Relaxed structures from a DFT study of Zn on W's site in free-standing monolayer 2H-WS2

They can include metastable forms and reference structures, such as a clean host or a free molecule. Learned potentials proposed many of the starting structures, and made any amorphous part.

A slab (S72W35Zn, charge -2, net moment 2 μB), relaxed in r2SCAN+rVV10:
108
Lattice="19.0199 0 0 -9.5099 16.4717 0 0 0 19" pbc="T T F"
S 3.181 1.836 7.937
S 6.349 1.83 7.937
S 9.514 1.83 7.937
S 12.684 1.826 7.939
S -0.003 1.904 7.943
S -1.588 4.621 7.924
S 1.594 4.602 7.93
S 4.76 4.582 7.936
S 7.929 4.577 7.936
S 11.099 4.575 7.938
S 14.269 4.571 7.937
S -3.17 7.331 7.933
S 0.001 7.336 7.931
S 3.169 7.327 7.93
S 6.342 7.324 7.936
S 9.512 7.324 7.938
S 12.681 7.321 7.936
S -4.746 10.061 7.934
S -1.584 10.067 7.93
S 1.576 10.064 7.931
S 4.739 10.054 7.934
S 7.925 10.072 7.938
S 11.094 10.072 7.937
S -6.3 12.785 7.925
S -3.156 12.805 7.933
S -0.006 12.805 7.932
S 3.142 12.795 7.934
S 6.286 12.773 7.925
S -7.858 15.514 7.94
S -4.726 15.55 7.931
S 1.567 15.549 7.935
S 4.696 15.528 7.925
S 7.815 15.492 7.933
S -1.58 15.552 7.933
S 15.878 1.811 7.963
S 9.508 12.846 7.963
W 3.228 0.015 9.499
W 4.762 2.749 9.497
W 7.931 2.746 9.498
W 11.099 2.743 9.499
W 14.273 2.741 9.499
W -1.563 2.824 9.5
W 1.628 2.787 9.498
W -3.17 5.509 9.497
W 0 5.516 9.497
W 3.17 5.509 9.496
W 6.344 5.495 9.497
W 9.513 5.492 9.498
W 12.685 5.491 9.498
W -4.752 8.237 9.497
W -1.584 8.245 9.497
W 1.584 8.242 9.497
W 4.749 8.233 9.497
W 7.925 8.24 9.498
W 11.098 8.24 9.498
W -6.324 10.972 9.498
W -3.161 10.977 9.498
W -0.005 10.978 9.498
W 3.154 10.97 9.499
W 6.316 10.963 9.5
W 9.51 10.99 9.499
W -7.844 13.705 9.499
W -4.732 13.713 9.499
W -1.579 13.722 9.499
W 1.568 13.717 9.5
W 4.715 13.703 9.501
W 7.835 13.676 9.501
W 6.253 16.42 9.5
W -3.153 16.462 9.498
W -0.005 16.468 9.499
W 3.143 16.459 9.5
Zn 9.5 16.465 9.501
S 15.878 1.812 11.037
S 9.509 12.845 11.036
S 3.182 1.837 11.059
S 6.348 1.831 11.058
S 9.513 1.83 11.06
S 12.684 1.828 11.06
S -0.002 1.91 11.059
S -1.587 4.624 11.072
S 1.594 4.604 11.064
S 4.759 4.583 11.057
S 7.929 4.578 11.059
S 11.099 4.576 11.058
S 14.27 4.573 11.059
S -3.17 7.331 11.061
S 0.001 7.336 11.062
S 3.168 7.327 11.063
S 6.342 7.323 11.059
S 9.512 7.324 11.058
S 12.682 7.322 11.059
S -4.745 10.06 11.062
S -1.584 10.066 11.064
S 1.575 10.062 11.064
S 4.739 10.052 11.064
S 7.925 10.07 11.06
S 11.095 10.071 11.06
S -6.299 12.785 11.073
S -3.156 12.804 11.063
S -0.007 12.803 11.065
S 3.141 12.793 11.066
S 6.286 12.772 11.076
S -7.858 15.515 11.058
S -4.726 15.55 11.065
S 1.566 15.549 11.065
S 4.695 15.529 11.076
S 7.816 15.493 11.068
S -1.58 15.551 11.065

A slab (S72W35Zn, charge -2), relaxed in r2SCAN+rVV10:
108
Lattice="19.0199 0 0 -9.5099 16.4717 0 0 0 19" pbc="T T F"
S 6.342 1.829 7.938
S 9.513 1.829 7.939
S 12.684 1.829 7.938
S 0.003 1.946 7.938
S -1.591 4.626 7.932
S 1.596 4.625 7.932
S 4.757 4.574 7.938
S 7.927 4.574 7.939
S 11.098 4.574 7.939
S 14.268 4.573 7.938
S -3.169 7.333 7.935
S 0.002 7.344 7.933
S 3.173 7.333 7.934
S 6.342 7.32 7.938
S 9.512 7.32 7.939
S 12.683 7.32 7.938
S -4.742 10.058 7.935
S -1.579 10.068 7.934
S 1.583 10.068 7.934
S 4.746 10.058 7.935
S 7.928 10.066 7.938
S 11.097 10.066 7.938
S -6.298 12.778 7.932
S -3.147 12.798 7.933
S 0.002 12.805 7.934
S 3.151 12.798 7.933
S 6.302 12.777 7.932
S -7.822 15.497 7.937
S -4.705 15.538 7.932
S -1.571 15.55 7.935
S 1.575 15.55 7.935
S 4.708 15.537 7.932
S 7.826 15.497 7.938
S 3.155 1.819 7.954
S 15.872 1.818 7.955
S 9.513 12.831 7.954
Zn 0.003 0.001 9.492
W 4.754 2.742 9.5
W 7.927 2.743 9.5
W 11.098 2.743 9.5
W 14.272 2.741 9.5
W -1.581 2.817 9.5
W 1.588 2.815 9.5
W -3.173 5.513 9.5
W 0.002 5.529 9.5
W 3.177 5.513 9.5
W 6.341 5.49 9.5
W 9.512 5.489 9.5
W 12.684 5.49 9.5
W -4.75 8.237 9.5
W -1.582 8.247 9.5
W 1.586 8.247 9.5
W 4.754 8.237 9.5
W 7.926 8.236 9.5
W 11.099 8.236 9.5
W -6.32 10.964 9.5
W -3.157 10.975 9.501
W 0.002 10.98 9.501
W 3.161 10.975 9.5
W 6.324 10.964 9.5
W 9.512 10.985 9.5
W -7.861 13.691 9.499
W -4.719 13.706 9.5
W -1.573 13.719 9.501
W 1.577 13.719 9.501
W 4.723 13.706 9.5
W 7.866 13.689 9.499
W -6.277 16.436 9.499
W 6.281 16.434 9.499
W -3.145 16.464 9.5
W 0.002 16.467 9.5
W 3.15 16.463 9.5
S 3.155 1.819 11.046
S 15.873 1.818 11.044
S 9.513 12.832 11.045
S 6.341 1.829 11.062
S 9.513 1.829 11.062
S 12.684 1.829 11.062
S 0.003 1.945 11.059
S -1.591 4.626 11.068
S 1.596 4.625 11.068
S 4.757 4.574 11.062
S 7.927 4.574 11.061
S 11.098 4.574 11.061
S 14.268 4.573 11.062
S -3.169 7.333 11.066
S 0.002 7.344 11.068
S 3.173 7.333 11.066
S 6.342 7.32 11.062
S 9.512 7.32 11.061
S 12.682 7.32 11.062
S -4.742 10.058 11.066
S -1.579 10.068 11.067
S 1.583 10.068 11.067
S 4.746 10.058 11.066
S 7.928 10.066 11.062
S 11.097 10.066 11.062
S -6.299 12.778 11.068
S -3.147 12.799 11.068
S 0.002 12.806 11.067
S 3.151 12.798 11.068
S 6.303 12.778 11.068
S -7.823 15.499 11.059
S -4.706 15.538 11.067
S 1.576 15.55 11.066
S 4.709 15.538 11.068
S 7.828 15.498 11.057
S -1.571 15.55 11.066

A slab (S72W35Zn, charge -2, net moment 2 μB), relaxed in HSE06:
108
Lattice="18.9535 0 0 -9.4768 16.4142 0 0 0 19" pbc="T T F"
S 3.177 1.835 7.942
S 6.33 1.825 7.944
S 9.482 1.824 7.943
S 12.641 1.821 7.945
S -0.001 1.911 7.943
S -1.581 4.609 7.932
S 1.59 4.587 7.939
S 4.745 4.569 7.944
S 7.903 4.563 7.943
S 11.061 4.56 7.945
S 14.22 4.556 7.944
S -3.159 7.306 7.941
S 0.002 7.31 7.94
S 3.158 7.302 7.938
S 6.321 7.299 7.943
S 9.48 7.299 7.944
S 12.638 7.296 7.943
S -4.729 10.025 7.941
S -1.578 10.031 7.938
S 1.57 10.028 7.938
S 4.722 10.018 7.939
S 7.897 10.036 7.943
S 11.056 10.037 7.943
S -6.275 12.739 7.93
S 3.129 12.749 7.938
S 6.26 12.726 7.927
S -3.145 12.76 7.94
S -0.006 12.76 7.939
S 7.778 15.434 7.935
S -7.822 15.456 7.939
S -4.708 15.497 7.938
S -1.573 15.498 7.938
S 1.561 15.495 7.94
S 4.676 15.473 7.93
S 15.825 1.806 7.971
S 9.476 12.801 7.969
Zn 0.001 0.003 9.498
W 3.22 0.022 9.498
W 4.751 2.742 9.499
W 7.906 2.739 9.5
W 11.061 2.734 9.5
W 14.223 2.732 9.501
W -1.557 2.818 9.501
W 1.63 2.777 9.501
W -3.16 5.491 9.501
W 0.001 5.497 9.501
W 3.161 5.492 9.5
W 6.325 5.477 9.5
W 9.481 5.474 9.5
W 12.641 5.472 9.5
W -4.736 8.209 9.5
W -1.578 8.217 9.5
W 1.579 8.214 9.5
W 4.734 8.204 9.5
W 7.898 8.212 9.499
W 11.06 8.211 9.5
W -6.302 10.933 9.5
W -3.15 10.939 9.5
W -0.004 10.94 9.5
W 3.142 10.932 9.5
W 6.294 10.924 9.499
W 9.477 10.951 9.499
W 7.804 13.626 9.498
W -7.814 13.657 9.498
W -4.715 13.666 9.5
W -1.573 13.675 9.5
W 1.562 13.669 9.5
W 4.696 13.654 9.5
W -3.14 16.406 9.499
W -0.004 16.411 9.5
W 3.131 16.402 9.501
W 6.226 16.36 9.501
S 15.825 1.806 11.032
S 9.476 12.802 11.028
S 3.178 1.833 11.056
S 6.33 1.825 11.055
S 9.481 1.824 11.057
S 12.64 1.821 11.057
S -0.001 1.913 11.06
S -1.582 4.609 11.07
S 1.591 4.587 11.062
S 4.745 4.569 11.055
S 7.903 4.563 11.057
S 11.061 4.56 11.056
S 14.22 4.557 11.057
S -3.159 7.306 11.06
S 0.002 7.311 11.061
S 3.158 7.302 11.061
S 6.321 7.299 11.057
S 9.479 7.299 11.055
S 12.637 7.296 11.057
S -4.729 10.026 11.059
S -1.578 10.032 11.062
S 1.571 10.029 11.062
S 4.722 10.018 11.06
S 7.897 10.036 11.055
S 11.056 10.037 11.056
S -6.276 12.74 11.069
S 3.129 12.749 11.062
S 6.262 12.726 11.071
S -3.145 12.76 11.06
S -0.006 12.76 11.062
S 7.782 15.433 11.063
S -7.82 15.457 11.058
S -4.709 15.498 11.06
S -1.574 15.498 11.062
S 1.56 15.494 11.061
S 4.676 15.473 11.073

A slab (S72W35Zn, charge -2), relaxed in HSE06:
108
Lattice="18.9535 0 0 -9.4768 16.4142 0 0 0 19" pbc="T T F"
S 6.319 1.824 7.944
S 9.477 1.824 7.943
S 12.637 1.824 7.943
S 0 1.954 7.943
S -1.589 4.614 7.937
S 1.59 4.613 7.937
S 4.739 4.56 7.943
S 7.898 4.559 7.944
S 11.057 4.559 7.943
S 14.216 4.558 7.943
S -3.16 7.309 7.939
S 0 7.32 7.937
S 3.16 7.309 7.939
S 6.318 7.295 7.943
S 9.477 7.295 7.944
S 12.636 7.295 7.943
S -4.728 10.023 7.939
S -1.575 10.034 7.938
S 1.575 10.034 7.938
S 4.727 10.023 7.939
S 7.897 10.03 7.943
S 11.056 10.03 7.943
S -6.278 12.732 7.938
S 6.277 12.731 7.937
S -3.139 12.755 7.937
S 0 12.762 7.938
S 3.137 12.754 7.937
S -7.786 15.437 7.94
S 7.786 15.436 7.942
S -4.689 15.485 7.938
S -1.568 15.497 7.939
S 1.567 15.497 7.939
S 4.687 15.483 7.937
S 3.144 1.815 7.96
S 15.815 1.812 7.961
S 9.477 12.783 7.959
W 4.737 2.735 9.5
W 7.899 2.735 9.5
W 11.057 2.735 9.5
W 14.219 2.733 9.5
W -1.577 2.812 9.501
W 1.583 2.81 9.501
W -3.165 5.496 9.5
W 0 5.513 9.5
W 3.165 5.497 9.5
W 6.318 5.472 9.5
W 9.477 5.471 9.5
W 12.637 5.471 9.5
W -4.736 8.209 9.5
W -1.579 8.22 9.5
W 1.579 8.22 9.5
W 4.735 8.209 9.5
W 7.897 8.207 9.5
W 11.057 8.206 9.5
W -6.3 10.925 9.5
W -3.148 10.937 9.5
W 0 10.943 9.5
W 3.148 10.937 9.5
W 6.299 10.924 9.5
W 9.476 10.944 9.5
W -7.838 13.639 9.501
W 7.835 13.638 9.5
W -4.704 13.658 9.5
W -1.57 13.672 9.5
W 1.569 13.671 9.5
W 4.702 13.658 9.5
Zn -9.467 16.411 9.501
W -6.254 16.381 9.501
W -3.135 16.407 9.5
W 0 16.411 9.5
W 3.134 16.407 9.5
W 6.254 16.374 9.5
S 3.144 1.815 11.041
S 15.814 1.812 11.039
S 9.476 12.783 11.042
S 6.319 1.824 11.057
S 9.478 1.824 11.057
S 12.637 1.824 11.057
S 0 1.955 11.058
S -1.589 4.615 11.063
S 1.59 4.614 11.063
S 4.739 4.56 11.057
S 7.898 4.559 11.056
S 11.057 4.559 11.056
S 14.216 4.559 11.057
S -3.16 7.309 11.06
S 0 7.32 11.063
S 3.16 7.309 11.061
S 6.318 7.295 11.057
S 9.477 7.295 11.056
S 12.636 7.294 11.057
S -4.727 10.023 11.061
S -1.575 10.034 11.061
S 1.575 10.034 11.061
S 4.727 10.023 11.061
S 7.897 10.03 11.057
S 11.056 10.03 11.057
S -6.278 12.732 11.063
S 6.276 12.731 11.063
S -3.138 12.754 11.063
S 0 12.762 11.062
S 3.137 12.754 11.063
S -7.788 15.438 11.06
S 7.786 15.437 11.057
S -4.689 15.484 11.063
S -1.567 15.497 11.061
S 1.567 15.496 11.061
S 4.687 15.483 11.063

A slab (S72W35Zn, charge -2), relaxed in HSE06:
108
Lattice="18.9535 0 0 -9.4768 16.4142 0 0 0 19" pbc="T T F"
S 3.169 1.83 7.947
S 6.327 1.825 7.944
S 9.48 1.824 7.943
S 12.639 1.822 7.944
S -0.001 1.925 7.942
S -1.583 4.61 7.933
S 1.591 4.594 7.939
S 4.744 4.567 7.944
S 7.902 4.562 7.943
S 11.06 4.56 7.944
S 14.218 4.557 7.943
S -3.159 7.307 7.94
S 0.001 7.313 7.939
S 3.159 7.305 7.938
S 6.32 7.298 7.943
S 9.479 7.298 7.944
S 12.637 7.296 7.943
S -4.728 10.025 7.94
S -1.577 10.032 7.938
S 1.572 10.03 7.938
S 4.723 10.019 7.939
S 7.897 10.034 7.943
S 11.056 10.035 7.943
S -6.275 12.737 7.933
S 6.264 12.727 7.93
S -3.142 12.759 7.939
S -0.005 12.76 7.939
S 3.131 12.751 7.938
S 7.783 15.436 7.94
S -7.809 15.45 7.94
S -4.702 15.495 7.939
S -1.571 15.498 7.939
S 1.562 15.495 7.94
S 4.678 15.476 7.931
S 15.822 1.81 7.967
S 9.478 12.797 7.967
Zn 0.015 0.009 9.5
W 3.221 0.008 9.5
W 4.747 2.741 9.5
W 7.904 2.738 9.5
W 11.06 2.735 9.5
W 14.221 2.733 9.5
W -1.563 2.816 9.501
W 1.617 2.785 9.501
W -3.162 5.492 9.5
W 0.001 5.502 9.5
W 3.163 5.494 9.5
W 6.323 5.476 9.5
W 9.48 5.473 9.5
W 12.639 5.473 9.5
W -4.736 8.209 9.5
W -1.578 8.218 9.5
W 1.579 8.216 9.5
W 4.734 8.206 9.5
W 7.898 8.211 9.5
W 11.059 8.21 9.5
W -6.301 10.93 9.5
W -3.149 10.939 9.5
W -0.003 10.941 9.5
W 3.144 10.934 9.5
W 6.295 10.924 9.5
W 9.477 10.949 9.5
W 7.812 13.63 9.5
W -7.819 13.653 9.5
W -4.711 13.664 9.5
W -1.572 13.674 9.5
W 1.564 13.67 9.5
W 4.697 13.655 9.5
W -3.138 16.406 9.5
W -0.003 16.411 9.5
W 3.131 16.404 9.5
W 6.233 16.365 9.5
S 15.822 1.81 11.034
S 9.478 12.797 11.033
S 3.17 1.83 11.054
S 6.327 1.825 11.057
S 9.48 1.824 11.057
S 12.639 1.822 11.057
S -0.001 1.927 11.061
S -1.584 4.611 11.068
S 1.591 4.595 11.062
S 4.744 4.567 11.057
S 7.902 4.562 11.057
S 11.06 4.56 11.056
S 14.218 4.557 11.057
S -3.159 7.307 11.06
S 0.002 7.314 11.062
S 3.159 7.305 11.062
S 6.32 7.298 11.057
S 9.479 7.298 11.056
S 12.637 7.296 11.058
S -4.728 10.025 11.06
S -1.577 10.032 11.062
S 1.572 10.03 11.062
S 4.723 10.02 11.061
S 7.897 10.035 11.057
S 11.056 10.035 11.057
S -6.276 12.738 11.067
S 6.265 12.727 11.069
S -3.142 12.759 11.062
S -0.005 12.76 11.062
S 3.131 12.751 11.063
S 7.784 15.437 11.058
S -7.81 15.45 11.06
S -4.703 15.495 11.062
S -1.571 15.497 11.062
S 1.562 15.495 11.061
S 4.678 15.476 11.07

A slab (S72W35Zn, charge +2), relaxed in rev-vdW-DF2:
108
Lattice="19.0394 0 0 -9.5197 16.4886 0 0 0 19" pbc="T T F"
S 3.153 1.82 7.943
S 6.349 1.838 7.925
S 9.52 1.837 7.923
S 12.69 1.838 7.925
S 15.886 1.821 7.942
S 0 1.953 7.917
S -1.6 4.636 7.921
S 1.599 4.635 7.921
S 4.766 4.579 7.925
S 7.935 4.581 7.927
S 11.104 4.581 7.927
S 14.273 4.58 7.925
S -3.179 7.339 7.925
S 0 7.348 7.923
S 3.178 7.339 7.925
S 6.35 7.325 7.923
S 9.52 7.325 7.926
S 12.689 7.325 7.922
S -4.752 10.065 7.924
S -1.584 10.077 7.923
S 1.584 10.077 7.923
S 4.752 10.065 7.925
S 7.937 10.071 7.924
S 11.103 10.071 7.924
S -6.304 12.785 7.919
S -3.155 12.814 7.921
S 0 12.821 7.923
S 3.155 12.814 7.922
S 6.304 12.785 7.919
S 9.52 12.847 7.939
S -7.828 15.511 7.914
S 7.826 15.511 7.912
S -4.705 15.556 7.919
S -1.574 15.571 7.924
S 1.574 15.571 7.925
S 4.705 15.556 7.919
Zn -0.004 0.004 9.481
W 6.368 0.006 9.503
W 9.52 0.007 9.504
W 12.671 0.006 9.503
W 4.756 2.746 9.504
W 7.936 2.748 9.504
W 11.103 2.748 9.504
W 14.283 2.746 9.504
W -1.582 2.829 9.504
W 1.582 2.828 9.504
W 0 5.527 9.504
W 3.189 5.512 9.504
W 6.348 5.498 9.504
W 9.52 5.496 9.504
W 12.691 5.498 9.504
W 15.85 5.512 9.504
W 4.766 8.241 9.504
W 7.932 8.241 9.503
W 11.107 8.241 9.503
W 14.273 8.241 9.504
W -1.588 8.253 9.504
W 1.588 8.253 9.504
W -3.166 10.987 9.503
W 0 10.992 9.504
W 3.166 10.987 9.504
W 6.341 10.97 9.503
W 9.52 10.996 9.502
W 12.698 10.97 9.503
W -7.861 13.704 9.5
W -4.733 13.725 9.502
W -1.579 13.737 9.503
W 1.579 13.737 9.503
W 4.733 13.725 9.503
W 7.861 13.704 9.5
W -6.279 16.444 9.502
W 6.279 16.445 9.501
S 3.152 1.819 11.065
S 6.349 1.837 11.082
S 9.52 1.837 11.085
S 12.691 1.837 11.083
S 15.887 1.819 11.064
S 0 1.947 11.084
S -1.599 4.635 11.088
S 1.599 4.635 11.087
S 4.766 4.579 11.083
S 7.935 4.581 11.081
S 11.104 4.581 11.081
S 14.273 4.579 11.083
S -3.179 7.34 11.083
S 0 7.348 11.086
S 3.179 7.34 11.083
S 6.351 7.326 11.085
S 9.52 7.326 11.081
S 12.688 7.326 11.085
S -4.753 10.066 11.082
S -1.584 10.078 11.084
S 1.584 10.078 11.084
S 4.753 10.066 11.082
S 7.937 10.072 11.082
S 11.102 10.072 11.082
S -6.306 12.786 11.085
S -3.156 12.814 11.085
S 0 12.822 11.084
S 3.156 12.814 11.085
S 6.306 12.786 11.085
S 9.52 12.849 11.062
S -7.833 15.515 11.081
S 7.834 15.515 11.081
S -4.706 15.555 11.086
S -1.574 15.571 11.082
S 1.574 15.571 11.082
S 4.707 15.556 11.085

A slab (S72W35Zn, charge +1, net moment 1 μB), relaxed in rev-vdW-DF2:
108
Lattice="19.0394 0 0 -9.5197 16.4886 0 0 0 19" pbc="T T F"
S 3.176 1.834 7.933
S 6.355 1.837 7.924
S 9.522 1.837 7.923
S 12.695 1.838 7.926
S 15.892 1.81 7.946
S 0.002 1.93 7.924
S -1.595 4.63 7.92
S 1.6 4.622 7.924
S 4.769 4.585 7.924
S 7.938 4.583 7.925
S 11.107 4.582 7.926
S 14.278 4.579 7.924
S -3.176 7.338 7.925
S 0.001 7.346 7.921
S 3.177 7.337 7.923
S 6.352 7.328 7.923
S 9.522 7.329 7.926
S 12.691 7.328 7.924
S -4.753 10.069 7.925
S -1.585 10.077 7.923
S 1.582 10.075 7.922
S 4.75 10.063 7.923
S 7.939 10.075 7.925
S 11.104 10.076 7.924
S -6.306 12.791 7.92
S -3.157 12.816 7.922
S -0.003 12.821 7.923
S 3.15 12.811 7.921
S 6.296 12.78 7.917
S 9.514 12.859 7.946
S -7.844 15.523 7.921
S 7.8 15.496 7.906
S -4.716 15.563 7.924
S -1.577 15.572 7.923
S 1.57 15.57 7.923
S 4.697 15.551 7.918
W 6.369 0.004 9.502
W 9.518 0.005 9.502
W 12.667 0.002 9.502
W 11.107 2.749 9.502
W 14.288 2.747 9.502
W -1.561 2.821 9.503
W 1.605 2.803 9.502
W 4.768 2.753 9.502
W 7.939 2.751 9.502
W 0.001 5.525 9.502
W 3.188 5.514 9.502
W 6.352 5.5 9.502
W 9.523 5.498 9.502
W 12.694 5.497 9.502
W 15.854 5.51 9.502
W 1.588 8.25 9.502
W 4.763 8.24 9.502
W 7.934 8.245 9.502
W 11.108 8.245 9.502
W 14.277 8.243 9.502
W -1.586 8.252 9.502
W -3.166 10.989 9.502
W -0.001 10.992 9.502
W 3.163 10.984 9.502
W 6.336 10.969 9.501
W 9.523 11.001 9.501
W 12.699 10.975 9.502
W -7.855 13.726 9.501
W -4.734 13.727 9.502
W -1.581 13.739 9.502
W 1.575 13.736 9.502
W 4.726 13.721 9.501
W 7.847 13.699 9.501
W 6.268 16.437 9.501
W -6.289 16.478 9.502
Zn 9.487 16.466 9.496
S 3.176 1.833 11.071
S 6.355 1.837 11.08
S 9.522 1.837 11.081
S 12.695 1.837 11.078
S 15.891 1.809 11.058
S 0.001 1.93 11.08
S -1.595 4.63 11.084
S 1.6 4.622 11.081
S 4.769 4.585 11.08
S 7.938 4.583 11.079
S 11.107 4.582 11.078
S 14.278 4.578 11.08
S -3.176 7.338 11.08
S 0.001 7.346 11.083
S 3.177 7.338 11.081
S 6.352 7.328 11.081
S 9.521 7.329 11.078
S 12.691 7.328 11.081
S -4.753 10.069 11.08
S -1.584 10.077 11.082
S 1.582 10.075 11.081
S 4.75 10.064 11.08
S 7.939 10.076 11.078
S 11.104 10.077 11.08
S -6.307 12.792 11.084
S -3.157 12.816 11.083
S -0.003 12.821 11.082
S 3.15 12.811 11.082
S 6.296 12.781 11.085
S 9.513 12.859 11.057
S -7.846 15.525 11.08
S 7.802 15.496 11.094
S -4.716 15.563 11.081
S -1.576 15.572 11.082
S 1.571 15.57 11.081
S 4.697 15.551 11.085

A slab (S72W35Zn, net moment 2 μB), relaxed in rev-vdW-DF2:
108
Lattice="19.0394 0 0 -9.5197 16.4886 0 0 0 19" pbc="T T F"
S 3.155 1.821 7.942
S 6.347 1.835 7.922
S 9.52 1.834 7.921
S 12.693 1.834 7.922
S 15.885 1.821 7.941
S 0 1.947 7.92
S -1.597 4.63 7.918
S 1.597 4.629 7.919
S 4.763 4.578 7.923
S 7.934 4.58 7.923
S 11.106 4.58 7.923
S 14.277 4.578 7.922
S -3.177 7.339 7.919
S 0 7.348 7.917
S 3.177 7.339 7.92
S 6.349 7.326 7.922
S 9.52 7.327 7.923
S 12.691 7.326 7.921
S -4.752 10.067 7.919
S -1.584 10.078 7.917
S 1.584 10.077 7.918
S 4.752 10.067 7.92
S 7.935 10.074 7.923
S 11.104 10.074 7.923
S -6.308 12.789 7.919
S -3.155 12.814 7.917
S 0 12.821 7.917
S 3.155 12.813 7.918
S 6.308 12.789 7.919
S 9.52 12.846 7.941
S -7.83 15.512 7.917
S 7.83 15.513 7.917
S -4.71 15.556 7.919
S -1.575 15.57 7.919
S 1.575 15.57 7.919
S 4.71 15.556 7.918
W 6.369 -0.001 9.499
W 9.52 0.001 9.497
W 12.67 -0.001 9.499
W 4.759 2.747 9.5
W 7.935 2.748 9.498
W 11.106 2.748 9.498
W 14.281 2.746 9.499
W -1.583 2.82 9.501
W 1.583 2.819 9.501
W -3.184 5.515 9.498
W 0 5.53 9.498
W 3.184 5.515 9.499
W 6.348 5.496 9.499
W 9.52 5.496 9.498
W 12.693 5.496 9.498
W 4.762 8.243 9.498
W 7.933 8.243 9.499
W 11.107 8.243 9.498
W 14.278 8.243 9.497
W -1.587 8.253 9.496
W 1.587 8.253 9.497
W -6.335 10.973 9.499
W -3.165 10.987 9.497
W 0 10.992 9.496
W 3.165 10.987 9.497
W 6.335 10.973 9.499
W 9.52 10.994 9.5
W -7.868 13.707 9.501
W -4.73 13.723 9.499
W -1.578 13.736 9.497
W 1.578 13.736 9.497
W 4.73 13.723 9.499
W 7.869 13.708 9.5
W -6.285 16.449 9.501
W 6.285 16.449 9.5
Zn -9.515 16.485 9.496
S 3.156 1.822 11.06
S 6.349 1.834 11.075
S 9.52 1.834 11.075
S 12.692 1.834 11.075
S 15.884 1.822 11.059
S 0 1.95 11.083
S -1.597 4.633 11.08
S 1.597 4.632 11.08
S 4.763 4.58 11.076
S 7.935 4.58 11.074
S 11.106 4.58 11.073
S 14.277 4.58 11.075
S -3.176 7.34 11.075
S 3.176 7.34 11.076
S 6.349 7.327 11.075
S 9.52 7.326 11.074
S 12.692 7.326 11.075
S 0 7.35 11.077
S -4.75 10.067 11.076
S -1.583 10.078 11.075
S 1.583 10.078 11.076
S 4.751 10.067 11.076
S 7.935 10.074 11.076
S 11.105 10.073 11.075
S -6.306 12.789 11.08
S -3.153 12.813 11.077
S 0 12.82 11.075
S 3.153 12.813 11.078
S 6.307 12.789 11.08
S 9.52 12.845 11.059
S -7.83 15.514 11.083
S 7.833 15.515 11.08
S -4.708 15.555 11.08
S -1.574 15.569 11.076
S 1.574 15.568 11.076
S 4.709 15.555 11.08

A slab (S72W35Zn, charge -1, net moment 3 μB), relaxed in rev-vdW-DF2:
108
Lattice="19.0394 0 0 -9.5197 16.4886 0 0 0 19" pbc="T T F"
S 3.159 1.823 7.942
S 6.347 1.832 7.925
S 9.52 1.833 7.925
S 12.692 1.832 7.925
S 15.881 1.823 7.942
S 0 1.928 7.919
S -1.593 4.627 7.914
S 1.593 4.627 7.915
S 4.76 4.581 7.925
S 7.933 4.58 7.926
S 11.106 4.58 7.926
S 14.279 4.581 7.925
S -3.175 7.34 7.922
S 0 7.348 7.922
S 3.175 7.34 7.923
S 6.347 7.328 7.925
S 9.52 7.329 7.927
S 12.692 7.328 7.925
S -4.751 10.07 7.923
S -1.583 10.079 7.922
S 1.583 10.079 7.921
S 4.751 10.07 7.923
S 7.933 10.076 7.926
S 11.107 10.076 7.926
S -6.309 12.795 7.916
S -3.156 12.815 7.922
S 0 12.82 7.921
S 3.156 12.815 7.922
S 6.31 12.795 7.916
S 9.52 12.842 7.943
S -7.849 15.523 7.919
S 7.85 15.524 7.919
S -4.716 15.555 7.915
S -1.576 15.568 7.922
S 1.576 15.568 7.922
S 4.716 15.555 7.915
Zn 0 0 9.495
W 9.52 -0.001 9.5
W 4.759 2.748 9.5
W 7.934 2.747 9.5
W 11.105 2.747 9.5
W 14.28 2.748 9.5
W -1.591 2.822 9.499
W 1.591 2.822 9.499
W -3.177 5.516 9.5
W 0 5.525 9.499
W 3.177 5.516 9.5
W 6.346 5.497 9.5
W 9.52 5.496 9.5
W 12.694 5.497 9.5
W -4.759 8.245 9.5
W 4.759 8.245 9.501
W 7.932 8.244 9.501
W 11.108 8.244 9.501
W -1.587 8.255 9.5
W 1.587 8.255 9.5
W -6.331 10.979 9.501
W -3.164 10.987 9.501
W 0 10.992 9.5
W 3.165 10.987 9.5
W 6.331 10.979 9.501
W 9.52 10.993 9.501
W -7.871 13.699 9.5
W -4.735 13.726 9.501
W -1.578 13.736 9.5
W 1.578 13.736 9.5
W 4.735 13.726 9.5
W 7.872 13.7 9.5
W -6.28 16.456 9.5
W -3.154 16.482 9.5
W 3.154 16.482 9.5
W 6.28 16.456 9.499
S 3.158 1.824 11.057
S 6.347 1.832 11.075
S 9.52 1.833 11.075
S 12.692 1.832 11.075
S 15.881 1.823 11.057
S 0 1.927 11.078
S -1.593 4.627 11.084
S 1.593 4.626 11.084
S 4.76 4.581 11.075
S 7.933 4.58 11.074
S 11.106 4.58 11.074
S 14.28 4.581 11.074
S -3.174 7.339 11.078
S 0 7.348 11.078
S 3.174 7.34 11.078
S 6.347 7.328 11.076
S 9.52 7.328 11.075
S 12.693 7.328 11.076
S -4.75 10.069 11.078
S -1.583 10.078 11.079
S 1.583 10.078 11.079
S 4.751 10.07 11.078
S 7.932 10.076 11.075
S 11.107 10.076 11.075
S -6.309 12.795 11.086
S -3.156 12.815 11.079
S 0 12.82 11.079
S 3.156 12.815 11.078
S 6.31 12.796 11.085
S 9.52 12.842 11.058
S -7.85 15.525 11.079
S 7.851 15.526 11.078
S -4.716 15.555 11.085
S -1.576 15.568 11.078
S 1.576 15.568 11.078
S 4.717 15.555 11.085
